Relaxed surfaces of V2O5 (P1)

Miller indices refer to the conventional cell with roughly a = 7.0 Å, b = 10.6 Å, c = 11.2 Å, alpha = 89.6°, beta = 81.0°, gamma = 80.3°. A slab's termination, or an adsorbate's site, needn't be the most stable one. Unless it was free, the lattice is the bulk crystal's, which may come from another functional.

A (01-1) slab (50 O and 20 V atoms), relaxed in r2SCAN+rVV10 with the first 22 atoms held:
70
Lattice="7.0317 0 0 3.4889 15.062 0 0 0 22.2679" pbc="T T F"
O 1.027 0.797 8.828
O 5.021 0.779 8.79
O 8.253 9.175 9.029
O 10.073 13.654 8.989
O 6.532 13.897 9.067
O 4.768 9.281 9.173
O 4.919 3.362 9.53
V 8.459 7.349 9.505
O 1.215 3.344 9.588
O 3.059 7.43 9.612
V 0.001 0 9.905
V 4.011 0.039 9.901
O 6.58 7.714 10.178
O 8.215 11.704 10.177
O 4.833 11.904 10.226
V 4.949 7.796 10.276
O 8.269 5.88 10.638
O 4.784 5.943 10.728
O 3.13 1.262 10.754
O 6.465 1.448 10.815
O 8.558 14.306 10.95
O 4.558 14.401 11.04
O 6.601 5.937 5.86
O 2.91 6.078 5.95
O 10.029 13.882 6.268
O 8.175 9.373 6.395
O 6.52 13.922 6.357
V 8.285 5.716 6.493
V 4.792 5.788 6.513
O 4.845 9.278 6.503
O 4.671 4.168 6.895
O 1.334 4.167 6.994
O 4.775 12.277 7.339
O 8.252 12.298 7.378
V 3.001 12.829 7.436
O 6.538 2.475 7.6
V 6.51 12.906 7.553
V 4.772 10.262 7.732
V 8.247 10.263 7.693
O 3 10.835 7.684
O 3.016 2.302 7.828
O 4.919 6.56 7.887
O 6.506 10.896 7.851
O 8.115 6.631 7.975
V 4.882 2.686 8.118
V 1.318 2.569 8.223
V 8.326 12.394 11.596
V 4.833 12.613 11.616
O 4.598 8.506 11.806
O 3.012 4.252 11.911
O 8.444 8.535 11.896
O 6.554 12.875 12.032
O 6.532 4.294 12.104
V 1.269 4.865 12.052
V 4.754 4.885 12.091
O 2.984 12.578 12.071
V 3.022 2.246 12.273
V 6.522 2.294 12.338
O 1.279 2.844 12.407
O 4.748 2.868 12.47
O 8.17 10.931 12.845
O 4.867 10.976 12.803
O 8.379 5.825 13.3
V 8.312 9.322 13.26
V 4.772 9.421 13.289
O 4.676 5.803 13.37
O 3.011 1.233 13.471
O 6.543 1.253 13.519
O 6.421 9.04 13.829
O 3.087 9.202 13.917

A (01-1) slab (50 O and 20 V atoms), relaxed in r2SCAN+rVV10 with the first 24 atoms held:
70
Lattice="7.0317 0 0 3.4889 15.062 0 0 0 22.2679" pbc="T T F"
O 6.601 5.937 5.855
O 2.91 6.078 5.946
O 10.029 13.882 6.264
O 8.175 9.373 6.391
O 6.52 13.922 6.353
V 8.285 5.716 6.489
V 4.792 5.788 6.509
O 4.845 9.278 6.499
O 4.671 4.168 6.891
O 1.334 4.167 6.99
O 4.775 12.277 7.334
O 8.252 12.298 7.373
V 3.001 12.829 7.432
V 6.51 12.906 7.549
O 6.538 2.475 7.596
V 4.772 10.262 7.728
V 8.247 10.263 7.689
O 3 10.835 7.68
O 3.016 2.302 7.824
O 6.506 10.896 7.847
O 4.919 6.56 7.882
O 8.115 6.631 7.971
V 4.882 2.686 8.114
V 1.318 2.569 8.219
O 10.018 13.722 8.932
O 0.994 0.871 9.02
O 4.961 0.855 8.981
O 4.693 9.093 9.027
O 8.318 9.062 8.961
O 6.522 13.922 9.029
O 4.959 3.511 9.442
O 1.301 3.471 9.496
O 3.067 7.243 9.498
V 8.489 7.389 9.526
O 6.541 7.529 9.922
V 3.918 0.019 10.024
V 4.934 7.613 9.962
V 3.487 15.043 10.054
O 8.396 11.498 10.216
O 4.824 11.593 10.183
O 8.267 5.907 10.723
O 4.714 5.916 10.791
O 3.099 1.211 10.994
O 4.51 14.137 11.046
O 8.402 14.129 10.999
O 6.458 1.256 11.154
O 8.503 8.414 11.428
O 4.589 8.416 11.487
V 8.363 12.155 11.647
V 4.833 12.313 11.585
O 6.501 12.578 12.014
O 1.23 3.041 12.058
O 2.971 12.406 12.138
O 4.726 3.108 12.16
V 2.962 2.528 12.289
V 1.219 5.234 12.267
V 4.721 5.167 12.306
V 6.498 2.566 12.364
O 6.522 4.584 12.542
O 2.939 4.556 12.554
O 8.168 10.605 12.767
O 4.793 10.698 12.762
V 8.352 8.927 12.95
V 4.767 9.073 13.056
O 8.255 6.532 13.229
O 4.701 6.366 13.357
O 6.4 8.708 13.519
O 2.988 8.813 13.642
O 2.944 1.774 13.656
O 6.526 1.89 13.775
